Relaxed point defects in In2ZnGeN4 (Pmn21)

Each is one defect in a periodic cell, named by the atoms that it adds and removes. Nearby atoms may have rearranged, and its site needn't be the most stable one. Unless it was free, the lattice is the bulk crystal's, which may come from another functional.

N in place of one Zn atom (Ge8In16N33Zn7, charge -1), loosely relaxed in r2SCAN+rVV10:
64
Lattice="6.7227 5.7976 -5.4442 6.7227 -5.7976 -5.4442 -6.7227 5.7976 -5.4442" pbc="T T T"
N 6.719 5.084 -14.293
In 5.044 3.972 -13.573
In 8.394 3.971 -13.575
Zn 3.345 6.724 -13.584
N 3.353 0.744 -11.564
N 10.088 0.747 -11.564
N 6.72 1.005 -11.641
N 2.105 3.799 -11.561
N 3.27 6.597 -11.547
N 5.038 4.038 -11.414
N 8.406 4.037 -11.417
N 1.766 9.752 -11.418
In 1.687 1.887 -10.86
In 4.98 1.952 -10.914
In 8.458 1.951 -10.911
Ge 3.419 4.846 -10.877
Zn -0.004 10.704 -10.871
Zn 6.722 4.947 -10.838
In 1.558 7.678 -10.787
N 3.366 -0.906 -9.009
N 10.074 -0.905 -9.01
N 6.719 -0.829 -9.025
N 3.393 4.895 -9.009
N 6.72 5.053 -8.812
N -1.593 1.86 -8.704
N 1.586 1.86 -8.704
N 5.145 1.851 -8.713
N 8.29 1.851 -8.711
N -0.003 5.106 -8.691
N -1.601 7.679 -8.629
N 1.595 7.677 -8.628
Ge 6.718 0.901 -8.425
In 5.058 -1.884 -8.156
In 8.382 -1.882 -8.156
In -1.666 3.967 -8.225
In 1.66 3.967 -8.226
Zn 3.368 0.925 -8.139
Ge -0.003 1.011 -8.138
In 5.051 3.932 -8.123
In 8.388 3.932 -8.121
Zn 3.385 6.735 -8.142
Ge -0.004 6.805 -8.067
N 6.715 0.387 -6.502
N 6.72 -4.845 -6.282
N -0.002 0.989 -6.271
N 4.622 -1.991 -6.113
N 6.716 -0.751 -6.099
N 3.447 0.8 -6.102
N -1.809 3.955 -6.043
N 1.804 3.956 -6.043
N 4.951 3.955 -5.975
Zn -0.003 4.867 -5.576
In -1.73 1.91 -5.451
In 5.031 -3.909 -5.416
Ge 3.299 -0.951 -5.432
In 1.725 1.911 -5.45
Ge -3.356 4.821 -5.429
Ge 3.352 4.823 -5.429
In 5.161 1.881 -5.343
N 3.324 -0.903 -3.565
N -1.575 1.842 -3.298
N 1.569 1.843 -3.297
Zn 3.332 0.937 -2.698
Ge -0.003 0.992 -2.707

N in place of one Zn atom (Ge8In16N33Zn7, charge -3), loosely relaxed in r2SCAN+rVV10:
64
Lattice="6.7227 5.7976 -5.4442 6.7227 -5.7976 -5.4442 -6.7227 5.7976 -5.4442" pbc="T T T"
N 6.744 5.111 -14.315
In 5.078 3.987 -13.574
In 8.431 3.98 -13.591
N 3.396 0.785 -11.585
N 6.771 1.037 -11.65
N 2.11 3.826 -11.554
N 3.246 6.632 -11.56
N 1.803 9.785 -11.456
N 5.029 4.071 -11.423
N 8.288 4.139 -11.437
In 8.527 2.02 -10.993
In 1.726 1.908 -10.865
In 5.049 1.968 -10.878
Ge 3.417 4.877 -10.885
In 1.396 7.664 -10.914
Zn 0.023 10.7 -10.901
Zn 6.658 5.022 -10.817
N 3.371 -0.852 -9.042
N 10.105 -0.893 -9.007
N 3.416 4.911 -9.014
N 6.748 -0.745 -8.922
N 8.396 1.9 -8.858
N 6.736 5.072 -8.789
N -1.555 1.899 -8.731
N 1.616 1.888 -8.705
N 5.201 1.871 -8.725
N 0.032 5.123 -8.668
N 1.625 7.701 -8.669
N -1.584 7.7 -8.592
In 5.065 -1.861 -8.227
In 8.399 -1.851 -8.153
Ge 0.025 1.035 -8.153
Zn 3.442 0.971 -8.152
Zn 10.073 0.966 -8.171
In 8.424 3.923 -8.164
In -1.641 3.998 -8.204
In 1.691 3.99 -8.195
Zn -3.35 6.756 -8.16
Zn 3.388 6.762 -8.168
Ge 6.842 0.996 -8.096
In 5.069 3.921 -8.114
Ge 0.034 6.839 -8.071
N 4.162 -2.261 -6.353
N 6.746 -4.813 -6.285
N -0.014 1.057 -6.288
N 3.384 6.495 -6.159
N 6.227 -0.282 -6.051
N 3.485 0.82 -6.111
N 4.958 3.947 -5.966
N -1.784 4.005 -6.028
N 1.808 3.957 -6.016
N 6.416 -1.404 -5.898
Ge 3.232 -0.944 -5.487
In -1.763 1.945 -5.477
In 1.751 1.908 -5.457
Ge -3.357 4.863 -5.455
Zn 0.034 4.941 -5.49
In 5.02 -3.929 -5.441
Ge 3.374 4.811 -5.427
In 5.286 1.854 -5.338
N 3.367 -0.882 -3.614
N -1.543 1.853 -3.337
N 1.595 1.861 -3.306
Ge 0.021 1.015 -2.713

N in place of one Zn atom (Ge8In16N33Zn7, charge +2, atomic moments summing to 0.8 μB), loosely relaxed in r2SCAN+rVV10:
64
Lattice="6.7227 5.7976 -5.4442 6.7227 -5.7976 -5.4442 -6.7227 5.7976 -5.4442" pbc="T T T"
N 6.725 5.047 -14.315
In 5.04 3.983 -13.572
In 8.411 3.982 -13.58
N 3.369 0.739 -11.575
N 10.084 0.747 -11.578
N 3.377 6.535 -11.594
N 1.953 3.87 -11.494
N 1.784 9.729 -11.454
N 5.007 3.938 -11.411
N 8.468 3.934 -11.415
In 8.409 1.849 -10.883
In 1.684 1.866 -10.902
In 5.04 1.852 -10.887
Ge 3.419 4.802 -10.885
Zn 6.732 4.881 -10.877
Zn 0.007 10.671 -10.887
In 1.795 7.697 -10.829
N -0.03 5.301 -10.664
N -0.016 5.292 -9.338
N 3.386 -0.931 -9.036
N 10.069 -0.931 -9.041
N 3.356 4.887 -9.014
N 6.732 -0.814 -8.88
N 6.729 5.034 -8.863
N -1.567 1.84 -8.742
N 1.573 1.839 -8.743
N -1.62 7.701 -8.699
N 1.628 7.701 -8.702
N 5.175 1.805 -8.646
N 8.275 1.804 -8.644
In 5.057 -1.906 -8.162
Zn 3.363 0.898 -8.172
Ge 6.724 0.871 -8.184
Zn 10.087 0.895 -8.171
Ge 0.004 0.968 -8.164
In -1.689 3.888 -8.221
In 1.698 3.889 -8.234
In 5.066 3.92 -8.167
In 8.386 3.918 -8.159
Ge 0.005 6.947 -8.21
In 8.407 -1.905 -8.136
Zn -3.394 6.728 -8.139
Zn 3.399 6.724 -8.146
N 0.004 6.681 -6.368
N 0.005 0.91 -6.306
N 4.757 -1.939 -6.063
N 3.351 0.748 -6.147
N -1.756 3.953 -6.067
N 1.766 3.962 -6.077
N 4.949 3.941 -6.016
N 6.716 0.64 -5.919
In 5.056 -3.953 -5.451
In -1.665 1.876 -5.456
In 1.667 1.889 -5.456
Ge -3.345 4.815 -5.454
Zn 0.006 4.849 -5.488
Ge 3.353 4.819 -5.456
Ge 3.302 -0.971 -5.425
In 4.927 1.918 -5.381
N 3.374 -0.91 -3.56
N -1.573 1.83 -3.302
N 1.582 1.833 -3.305
Ge 0.007 0.968 -2.73
N 0.009 0.904 -0.866

N in place of one Zn atom (Ge8In16N33Zn7, charge -2, atomic moments summing to 0.7 μB), loosely relaxed in r2SCAN+rVV10:
64
Lattice="6.7227 5.7976 -5.4442 6.7227 -5.7976 -5.4442 -6.7227 5.7976 -5.4442" pbc="T T T"
N 6.746 5.111 -14.324
In 5.081 3.983 -13.593
In 8.426 3.98 -13.591
N 3.394 0.777 -11.607
N 6.764 1.053 -11.642
N 2.097 3.82 -11.577
N 3.247 6.628 -11.574
N 1.796 9.778 -11.463
N 5.017 4.07 -11.442
N 8.299 4.134 -11.436
In 8.525 2.025 -10.987
In 1.728 1.9 -10.876
In 5.029 1.979 -10.9
Ge 3.404 4.873 -10.9
In 1.432 7.663 -10.931
Zn 0.025 10.714 -10.906
Zn 6.657 5.015 -10.84
N 10.112 -0.881 -9.016
N 3.36 -0.847 -9.047
N 3.4 4.92 -9.029
N 6.74 -0.708 -8.855
N 8.383 1.921 -8.831
N 6.737 5.089 -8.814
N -1.562 1.896 -8.738
N 1.617 1.888 -8.716
N 5.183 1.904 -8.738
N -1.564 7.695 -8.661
N 1.606 7.703 -8.706
N 0.036 5.1 -8.576
In 5.043 -1.855 -8.231
In 8.417 -1.852 -8.179
Ge 0.023 1.037 -8.165
Zn 3.424 0.97 -8.165
Zn 10.084 0.968 -8.177
Ge 6.811 1.065 -8.167
In -1.649 3.98 -8.173
In 1.706 3.975 -8.171
In 8.426 3.965 -8.173
Zn -3.34 6.758 -8.182
Zn 3.383 6.773 -8.182
In 5.067 3.964 -8.135
Ge 0.033 6.834 -8.068
N 4.195 -2.264 -6.354
N 6.748 -4.813 -6.3
N -0.009 1.05 -6.3
N 3.368 6.498 -6.17
N 3.496 0.807 -6.128
N -1.78 4 -5.998
N 1.799 3.954 -5.987
N 4.962 3.964 -5.985
N 6.219 -0.436 -5.898
N 6.503 -1.478 -5.578
Ge 3.251 -0.958 -5.494
In -1.754 1.931 -5.478
In 1.753 1.893 -5.466
Ge -3.361 4.859 -5.456
Zn 0.028 4.954 -5.477
In 5.019 -3.946 -5.448
In 5.257 1.879 -5.402
Ge 3.37 4.816 -5.431
N 3.385 -0.884 -3.622
N -1.545 1.863 -3.342
N 1.602 1.866 -3.317
Ge 0.022 1.029 -2.727

N in place of one Ge atom (Ge7In16N33Zn8, charge +1), loosely relaxed in r2SCAN+rVV10:
64
Lattice="6.7227 5.7976 -5.4442 6.7227 -5.7976 -5.4442 -6.7227 5.7976 -5.4442" pbc="T T T"
N 6.554 5.394 -14.139
In 4.962 3.859 -13.586
In 8.341 4.101 -13.571
N 6.709 0.928 -11.729
N 10.093 0.764 -11.556
N 3.322 6.576 -11.59
N 1.792 3.928 -11.487
N 4.922 3.949 -11.452
N 8.491 3.983 -11.433
N 1.72 9.784 -11.391
In 5.002 1.854 -10.878
In 8.402 1.895 -10.905
Ge 3.338 4.836 -10.895
Zn 6.691 4.818 -10.9
In 1.662 7.7 -10.829
In 1.718 1.877 -10.703
N 3.358 -0.921 -9.02
N 10.062 -0.936 -9.01
N 3.4 5.007 -9.041
N 6.718 5.046 -8.891
N 0.014 5.069 -8.879
N 6.721 -0.764 -8.841
N 5.242 1.877 -8.738
N 8.335 1.858 -8.738
N -1.592 7.636 -8.746
N 1.533 7.768 -8.672
N -1.394 1.605 -8.581
N 1.888 1.968 -8.609
In 8.367 -1.982 -8.213
Zn 3.501 0.945 -8.193
Ge 6.769 0.97 -8.153
In 5.024 3.942 -8.18
In 1.73 3.992 -8.203
In 5.042 -1.871 -8.121
Zn 9.953 0.845 -8.131
In -1.583 3.888 -8.122
In 8.372 3.923 -8.132
Ge -0.011 6.794 -8.146
Zn 3.364 6.804 -8.148
N -0.575 0.683 -7.981
N -0.245 0.799 -6.664
N 6.797 -4.818 -6.33
N 6.733 0.924 -6.284
N -3.388 6.55 -6.179
N 3.404 0.684 -6.148
N -1.797 3.942 -5.998
N 1.753 3.978 -6.021
N 4.941 3.974 -5.989
N 4.951 -1.919 -5.939
In 1.665 1.836 -5.813
Zn 6.749 -0.931 -5.467
In 5.026 1.874 -5.463
Zn 6.68 4.96 -5.49
In 5.09 -4.001 -5.406
Ge 3.38 -1.015 -5.396
In -1.741 1.882 -5.433
Ge -3.379 4.838 -5.446
Ge 3.334 4.816 -5.437
Zn -0.009 4.888 -5.424
N 3.407 -1.026 -3.528
N 1.564 1.788 -3.523
N -1.553 1.867 -3.303
Zn 3.317 0.887 -2.775
Ge 0.032 0.987 -2.769

N in place of one Ge atom (Ge7In16N33Zn8, charge -1), loosely relaxed in r2SCAN+rVV10:
64
Lattice="6.7227 5.7976 -5.4442 6.7227 -5.7976 -5.4442 -6.7227 5.7976 -5.4442" pbc="T T T"
N 6.567 5.363 -14.166
In 5.019 3.943 -13.58
In 8.302 4.144 -13.583
N 6.701 0.927 -11.72
N 10.097 0.773 -11.551
N 3.283 6.557 -11.572
N 1.751 3.924 -11.484
N 4.869 3.927 -11.422
N 8.477 3.989 -11.435
N 1.72 9.774 -11.399
In 4.98 1.852 -10.871
In 8.4 1.901 -10.901
Ge 3.3 4.827 -10.878
Zn 6.647 4.863 -10.933
In 1.659 7.697 -10.815
In 1.713 1.862 -10.718
N 10.03 -0.967 -9.012
N 3.368 -0.942 -9.024
N 3.377 5.029 -9.023
N 6.707 5.031 -8.891
N -0.004 5.08 -8.868
N 6.72 -0.774 -8.835
N 8.351 1.839 -8.732
N 5.266 1.866 -8.735
N 2.032 2.026 -8.675
N -1.616 7.654 -8.723
N 1.517 7.784 -8.659
N -1.493 1.605 -8.574
In 8.371 -2.002 -8.211
Zn 3.532 0.917 -8.176
In 4.998 3.929 -8.191
In 1.71 3.996 -8.191
In 5.043 -1.897 -8.134
N -0.308 0.865 -8.102
Zn 10.052 0.858 -8.142
Ge 6.787 0.962 -8.146
In -1.586 3.814 -8.15
In 8.366 3.909 -8.139
Ge -0.035 6.808 -8.141
Zn 3.36 6.823 -8.143
N -0.178 0.834 -6.642
N 6.777 -4.826 -6.326
N 6.722 0.929 -6.274
N -3.388 6.523 -6.186
N 3.405 0.696 -6.13
N 4.933 -1.918 -5.958
N -1.798 3.917 -6.006
N 1.751 3.973 -6.017
N 4.934 3.981 -6.001
In 1.614 1.814 -5.821
Zn 6.724 -0.931 -5.46
In -1.717 1.823 -5.485
Ge -3.372 4.814 -5.45
Ge 3.369 -1.012 -5.399
In 5.018 1.892 -5.438
Ge 3.328 4.817 -5.429
Zn -0.018 4.874 -5.425
Zn 6.684 4.97 -5.413
In 5.094 -3.993 -5.345
N 3.405 -1.037 -3.53
N 1.561 1.769 -3.51
N -1.552 1.855 -3.325
Zn 3.323 0.88 -2.777
Ge 0.023 0.974 -2.766

N in place of one Ge atom (Ge7In16N33Zn8, charge -3), loosely relaxed in r2SCAN+rVV10:
64
Lattice="6.7227 5.7976 -5.4442 6.7227 -5.7976 -5.4442 -6.7227 5.7976 -5.4442" pbc="T T T"
N 6.759 4.94 -14.463
In 5.085 3.901 -13.502
In 8.424 3.953 -13.544
Zn 3.313 6.701 -13.526
N 6.031 6.216 -12.759
N 6.807 0.977 -11.678
N 3.381 0.751 -11.546
N 3.448 6.573 -11.505
N 1.854 9.734 -11.504
N 1.806 3.99 -11.433
N 8.553 3.967 -11.397
N 4.94 3.904 -11.346
Zn 0.027 4.892 -10.853
Zn 6.751 4.919 -10.918
In 1.751 7.686 -10.865
In 5.061 1.829 -10.815
In 1.707 1.888 -10.759
In 8.567 1.876 -10.768
Ge 3.377 4.836 -10.818
N 3.388 -0.943 -9.004
N 10.144 -0.941 -8.975
N 3.392 4.923 -8.965
N 6.721 -0.746 -8.823
N 6.782 5.04 -8.838
N 0.05 5.069 -8.811
N 5.13 1.833 -8.67
N 8.185 1.818 -8.662
N 1.791 1.93 -8.698
N -1.532 7.65 -8.672
N 1.615 7.675 -8.704
N -0.36 0.395 -8.528
In 5.071 -1.919 -8.162
In 5.082 3.924 -8.175
In 8.539 3.883 -8.239
In -1.68 3.987 -8.176
Zn 3.425 6.751 -8.162
In 8.408 -1.854 -8.144
Zn 3.352 0.946 -8.135
Ge 6.67 0.968 -8.086
In 1.716 3.893 -8.101
Zn -3.38 6.835 -8.109
Ge 0.055 6.794 -8.103
N 6.75 -4.845 -6.274
N 6.725 0.954 -6.211
N 3.419 6.516 -6.158
N 3.317 0.799 -6.108
N 4.987 -1.791 -6.023
N 4.975 3.938 -6.01
N -1.718 3.978 -5.996
N 1.818 3.941 -5.93
In -1.398 1.837 -5.602
Zn 6.792 4.859 -5.57
In 1.467 1.787 -5.492
Ge 3.419 -0.928 -5.397
In 4.996 1.885 -5.382
Ge -3.318 4.81 -5.431
Ge 3.404 4.81 -5.417
Zn 0.058 4.899 -5.419
In 5.096 -3.933 -5.315
N 4.145 -3.456 -3.572
N 3.373 -0.694 -3.555
N -1.544 1.834 -3.321
N 1.597 1.898 -3.234
Ge 0.036 0.997 -2.704

N in place of one Ge atom (Ge7In16N33Zn8, charge +2, atomic moments summing to 0.7 μB), loosely relaxed in r2SCAN+rVV10:
64
Lattice="6.7227 5.7976 -5.4442 6.7227 -5.7976 -5.4442 -6.7227 5.7976 -5.4442" pbc="T T T"
N 6.6 5.412 -14.136
In 4.978 3.879 -13.592
In 8.347 4.047 -13.57
N 6.715 0.92 -11.733
N 10.083 0.754 -11.566
N 3.334 6.57 -11.587
N 1.786 3.951 -11.493
N 4.929 3.961 -11.456
N 8.485 3.972 -11.434
N 1.723 9.783 -11.392
In 1.713 1.883 -10.891
In 5.022 1.863 -10.882
In 8.4 1.888 -10.898
Ge 3.341 4.832 -10.892
Zn 6.7 4.822 -10.907
In 1.662 7.696 -10.843
N 3.346 -0.929 -9.009
N 10.071 -0.924 -9.015
N 3.372 4.942 -9.027
N 6.717 5.05 -8.899
N -0.011 5.062 -8.875
N 6.703 -0.761 -8.844
N 1.993 2.025 -8.788
N 5.201 1.872 -8.731
N 8.311 1.858 -8.732
N -1.587 7.649 -8.745
N 1.539 7.737 -8.687
N -1.334 1.634 -8.585
In 8.363 -1.937 -8.211
Zn 3.491 0.907 -8.171
Ge 6.742 0.971 -8.15
In 5.039 3.941 -8.17
In 1.679 4.021 -8.155
Zn 3.356 6.777 -8.159
In 5.036 -1.892 -8.129
Zn 9.928 0.842 -8.123
In -1.621 3.904 -8.113
In 8.369 3.926 -8.133
Ge -0.014 6.795 -8.149
N -0.49 0.731 -7.996
N -0.159 0.852 -6.668
N 6.754 -4.842 -6.326
N 6.724 0.92 -6.284
N -3.358 6.54 -6.179
N 3.37 0.698 -6.142
N -1.802 3.94 -5.99
N 1.751 3.947 -6.001
N 4.941 3.967 -5.985
N 4.943 -1.916 -5.946
In 1.678 1.837 -5.609
Zn 6.732 -0.93 -5.463
In -1.724 1.879 -5.451
In 5.026 1.87 -5.459
Zn 6.683 4.938 -5.484
In 5.062 -3.995 -5.404
Ge 3.369 -1.02 -5.405
Ge -3.38 4.831 -5.436
Ge 3.341 4.814 -5.439
Zn -0.026 4.89 -5.42
N 3.391 -1.011 -3.539
N 1.563 1.801 -3.424
N -1.57 1.847 -3.316
Zn 3.345 0.884 -2.763
Ge 0.004 0.978 -2.758

N in place of one Ge atom (Ge7In16N33Zn8, charge -2, atomic moments summing to 0.7 μB), loosely relaxed in r2SCAN+rVV10:
64
Lattice="6.7227 5.7976 -5.4442 6.7227 -5.7976 -5.4442 -6.7227 5.7976 -5.4442" pbc="T T T"
N 6.731 5.057 -14.222
In 5.025 3.877 -13.551
In 8.432 3.921 -13.542
N 6.751 0.972 -11.716
N 1.784 3.991 -11.46
N 3.417 6.565 -11.55
N 4.896 3.88 -11.407
N 8.57 3.91 -11.404
N 1.778 9.759 -11.446
Zn 6.741 4.714 -10.88
Ge 3.36 4.831 -10.85
Zn 0.014 4.893 -10.889
In 1.729 7.682 -10.875
Zn 0.021 10.743 -10.874
In 5.006 1.818 -10.833
In 8.496 1.833 -10.826
In 1.684 1.897 -10.791
N 3.366 -0.936 -9.009
N 10.11 -0.933 -9.005
N 3.397 4.938 -8.997
N 6.724 -0.733 -8.857
N 6.751 5.046 -8.877
N 0.033 5.083 -8.855
N -2.164 2.139 -8.84
N 8.237 1.846 -8.698
N 5.16 1.853 -8.69
N 1.857 1.96 -8.74
N -1.555 7.641 -8.72
N 1.604 7.666 -8.719
In 5.07 -1.9 -8.192
In 8.392 -1.863 -8.166
Zn 3.375 0.946 -8.16
In 1.698 3.92 -8.161
In 5.058 3.931 -8.158
In 8.462 3.914 -8.184
In -1.668 3.994 -8.176
Zn 3.421 6.752 -8.188
N -0.209 0.443 -8.09
Zn 10.024 0.919 -8.136
Ge 6.703 0.983 -8.124
Ge 0.032 6.794 -8.139
N -0.272 0.37 -6.81
N 6.724 -4.832 -6.301
N 6.725 0.956 -6.253
N 3.413 6.545 -6.176
N 3.305 0.781 -6.125
N -3.38 6.54 -6.143
N 4.967 -1.789 -6.044
N -1.755 3.994 -6
N 1.812 3.997 -5.99
N 4.986 3.962 -5.982
In -1.512 1.873 -5.62
In 1.542 1.876 -5.536
In 5.057 -3.887 -5.358
Ge 3.394 -0.947 -5.412
In 5 1.879 -5.429
Ge -3.358 4.822 -5.435
Ge 3.397 4.836 -5.437
Zn 0.034 4.9 -5.448
N 3.349 -0.788 -3.563
N -1.536 1.845 -3.383
N 1.592 1.879 -3.288
Ge 0.024 0.998 -2.736
Zn 3.335 0.984 -2.71

N in place of one In atom (Ge8In15N33Zn8, charge +2), loosely relaxed in r2SCAN+rVV10:
64
Lattice="6.7227 5.7976 -5.4442 6.7227 -5.7976 -5.4442 -6.7227 5.7976 -5.4442" pbc="T T T"
N 6.701 4.971 -14.303
In 4.987 3.902 -13.613
In 8.363 3.871 -13.535
N 6.605 0.978 -11.71
N 10.153 0.805 -11.567
N 3.447 6.651 -11.58
N 4.956 4.009 -11.462
N 1.732 9.704 -11.452
N 8.493 3.962 -11.398
N 1.79 4.069 -11.354
N 2.828 0.868 -11.316
In 4.869 1.949 -10.885
In 8.392 1.864 -10.891
Ge 3.371 4.895 -10.911
Zn 6.742 4.927 -10.901
In 1.689 7.613 -10.872
Zn -0.008 10.526 -10.843
N 1.618 1.202 -10.726
N 1.583 1.536 -9.415
N 10.048 -0.929 -9.055
N 3.334 -1.006 -8.965
N 3.442 4.932 -9.036
N 6.746 -0.753 -8.883
N -0.03 5.038 -8.866
N -1.595 1.863 -8.757
N 5.128 1.857 -8.756
N 6.783 5.083 -8.811
N 8.304 1.831 -8.741
N -1.621 7.616 -8.707
N 1.567 7.61 -8.701
In 1.711 3.943 -8.435
Ge -0.091 0.91 -8.267
Zn 3.441 0.849 -8.22
Zn 10.071 0.913 -8.181
Ge 6.719 0.98 -8.189
In -1.684 3.935 -8.151
In 5.087 3.94 -8.177
In 8.42 3.877 -8.177
In 5.097 -1.853 -8.138
Zn 3.392 6.728 -8.139
Ge -0.029 6.761 -8.135
In 8.404 -1.832 -8.017
N 0.063 1.002 -6.407
N 6.697 0.971 -6.32
N 3.346 0.765 -6.194
N 1.797 3.981 -6.197
N 7.185 -4.751 -6.014
N 4.952 -1.813 -5.995
N 4.957 3.985 -6.021
N -1.846 4.053 -5.992
Zn 6.737 -0.876 -5.466
In 5.017 1.884 -5.45
In 1.727 1.963 -5.487
Ge 3.357 4.845 -5.483
Zn 0.019 4.913 -5.468
In 5.121 -3.866 -5.445
Ge 3.356 -0.959 -5.432
In -1.619 1.935 -5.4
Ge -3.468 4.74 -5.358
N 3.358 -0.888 -3.551
N 1.645 1.931 -3.327
N -1.459 1.838 -3.154
Zn 3.307 0.964 -2.778
Ge 0.179 1.004 -2.712

N in place of one In atom (Ge8In15N33Zn8, charge -2), loosely relaxed in r2SCAN+rVV10:
64
Lattice="6.7227 5.7976 -5.4442 6.7227 -5.7976 -5.4442 -6.7227 5.7976 -5.4442" pbc="T T T"
N 6.725 5.041 -14.3
In 5.038 3.938 -13.598
In 8.386 3.909 -13.592
N 6.593 0.986 -11.702
N 3.402 6.618 -11.601
N 10.202 0.818 -11.538
N 1.739 4.128 -11.455
N 4.889 3.93 -11.45
N 8.5 3.933 -11.438
N 1.74 9.642 -11.427
N 1.68 1.376 -11.191
In 4.745 1.852 -10.936
In 8.407 1.852 -10.911
Zn 6.69 4.819 -10.864
Ge 3.32 4.862 -10.926
In 1.673 7.581 -10.858
Zn 0.031 10.627 -10.87
N 3.346 -0.947 -9.035
N 10.075 -0.925 -9.02
N 3.381 4.93 -9.044
N 6.725 -0.767 -8.867
N -0.045 5.075 -8.879
N -1.524 1.828 -8.769
N 5.107 1.832 -8.786
N 8.292 1.81 -8.757
N 6.738 5.007 -8.846
N -1.625 7.646 -8.705
N 1.556 7.614 -8.684
In 1.661 3.921 -8.328
In 5.056 -1.866 -8.156
Zn 3.356 0.896 -8.179
Zn 10.107 0.925 -8.191
Ge 6.696 0.969 -8.197
N 1.621 1.855 -8.169
In -1.661 3.887 -8.163
In 5.028 3.91 -8.189
In 8.401 -1.917 -8.099
Ge 0.017 0.962 -8.092
In 8.385 3.86 -8.144
Zn 3.388 6.722 -8.126
Ge -0.05 6.774 -8.127
N 6.669 0.978 -6.329
N -0.106 0.84 -6.218
N -3.841 6.586 -6.225
N 3.409 0.691 -6.114
N 1.782 4.088 -6.087
N 4.964 -1.884 -5.998
N -1.809 4.008 -6.006
N 4.945 3.985 -6.016
In 1.682 1.93 -5.728
In 5.308 -3.956 -5.483
Zn 6.715 -0.892 -5.478
Ge -3.453 4.795 -5.458
Ge 3.375 -1.022 -5.42
In -1.693 1.914 -5.362
In 5.003 1.897 -5.429
Zn 0.003 4.908 -5.449
Ge 3.359 4.86 -5.443
N 3.351 -0.976 -3.551
N 1.608 1.89 -3.498
N -1.514 1.828 -3.18
Zn 3.272 0.924 -2.842
Ge 0.147 0.973 -2.792
N 0.492 0.872 -0.844

N in place of one In atom (Ge8In15N33Zn8, charge +3, atomic moments summing to 0.7 μB), loosely relaxed in r2SCAN+rVV10:
64
Lattice="6.7227 5.7976 -5.4442 6.7227 -5.7976 -5.4442 -6.7227 5.7976 -5.4442" pbc="T T T"
N 6.712 4.982 -14.307
In 5.013 3.89 -13.619
In 8.366 3.875 -13.53
N 6.621 0.964 -11.714
N 10.156 0.788 -11.577
N 3.425 6.636 -11.573
N 4.949 3.977 -11.463
N 1.765 4.228 -11.477
N 1.726 9.722 -11.464
N 8.489 3.952 -11.393
N 2.83 0.904 -11.327
In 4.904 1.917 -10.868
In 8.403 1.852 -10.89
Ge 3.437 4.91 -10.882
Zn 6.747 4.924 -10.899
In 1.686 7.646 -10.861
Zn -0.005 10.531 -10.841
N 1.619 1.258 -10.744
N 1.581 1.593 -9.427
N 3.325 -0.989 -8.972
N 10.082 -0.92 -9.05
N 3.416 4.89 -9.026
N 6.72 -0.751 -8.887
N -0.019 5.024 -8.858
N -1.6 1.865 -8.751
N 6.776 5.085 -8.817
N 8.309 1.821 -8.736
N 5.14 1.855 -8.739
N -1.616 7.606 -8.709
N 1.572 7.611 -8.699
Ge -0.09 0.92 -8.271
In 1.7 3.964 -8.299
In 8.396 -1.839 -8.169
Zn 3.444 0.855 -8.22
Zn 10.079 0.919 -8.179
Ge 6.727 0.974 -8.183
In 5.096 3.933 -8.168
In 8.416 3.876 -8.189
In 5.075 -1.861 -8.142
In -1.695 3.934 -8.149
Zn 3.39 6.723 -8.146
Ge -0.023 6.76 -8.138
N 0.052 0.996 -6.408
N 6.726 0.927 -6.307
N 3.355 0.754 -6.198
N 1.798 3.97 -6.126
N 7.184 -4.717 -6.025
N 4.941 -1.831 -5.997
N 4.969 3.967 -6.017
N -1.858 4.05 -5.992
In 1.731 1.926 -5.486
In 5.025 1.865 -5.45
Ge 3.38 4.839 -5.472
Zn 0.002 4.909 -5.465
In 5.107 -3.881 -5.438
Ge 3.351 -0.967 -5.431
Zn 6.663 -0.893 -5.436
In -1.62 1.939 -5.404
Ge -3.477 4.753 -5.363
N 3.355 -0.889 -3.554
N 1.646 1.912 -3.325
N -1.47 1.832 -3.164
Zn 3.313 0.953 -2.764
Ge 0.167 1.003 -2.71

N in place of one In atom (Ge8In15N33Zn8, charge +1, atomic moments summing to 0.8 μB), loosely relaxed in r2SCAN+rVV10:
64
Lattice="6.7227 5.7976 -5.4442 6.7227 -5.7976 -5.4442 -6.7227 5.7976 -5.4442" pbc="T T T"
N 6.695 4.955 -14.3
In 4.99 3.899 -13.614
In 8.361 3.869 -13.539
N 6.607 0.981 -11.709
N 10.157 0.806 -11.568
N 3.451 6.652 -11.586
N 4.962 4.01 -11.459
N 8.494 3.963 -11.395
N 1.798 4.074 -11.368
N 1.737 9.694 -11.446
N 2.854 0.867 -11.308
In 4.854 1.944 -10.891
In 8.396 1.863 -10.893
Ge 3.377 4.898 -10.914
Zn 6.742 4.94 -10.894
In 1.694 7.616 -10.873
Zn 0 10.569 -10.857
N 1.623 1.27 -10.736
N 1.562 1.596 -9.363
N 10.049 -0.931 -9.065
N 3.334 -1.005 -8.962
N 3.424 4.922 -9.038
N 6.741 -0.751 -8.887
N -0.022 5.032 -8.865
N -1.577 1.852 -8.756
N 5.122 1.859 -8.755
N 6.78 5.098 -8.801
N 8.303 1.832 -8.741
N -1.625 7.608 -8.699
N 1.566 7.607 -8.701
In 1.699 3.842 -8.509
Ge -0.041 0.907 -8.288
Zn 3.411 0.856 -8.221
Zn 10.088 0.913 -8.187
Ge 6.713 0.983 -8.191
In -1.677 3.926 -8.151
In 5.08 3.946 -8.179
In 8.414 3.882 -8.167
In 5.09 -1.858 -8.141
Ge -0.025 6.749 -8.136
Zn 3.386 6.714 -8.145
In 8.403 -1.83 -8.025
N 0.072 1.002 -6.413
N 6.697 0.97 -6.321
N 3.345 0.767 -6.187
N 1.795 3.978 -6.219
N 7.149 -4.803 -6.019
N 4.947 -1.813 -5.992
N 4.955 3.98 -6.021
N -1.846 4.056 -5.99
Zn 6.738 -0.882 -5.466
In 1.723 1.968 -5.477
Ge 3.351 4.838 -5.498
Zn 0.026 4.906 -5.481
In 5.144 -3.873 -5.447
Ge 3.356 -0.955 -5.425
In -1.61 1.937 -5.406
In 5.016 1.886 -5.442
Ge -3.476 4.772 -5.364
N 3.358 -0.887 -3.542
N 1.643 1.93 -3.318
N -1.46 1.838 -3.163
Ge 0.178 1.018 -2.66
Zn 3.296 0.962 -2.717
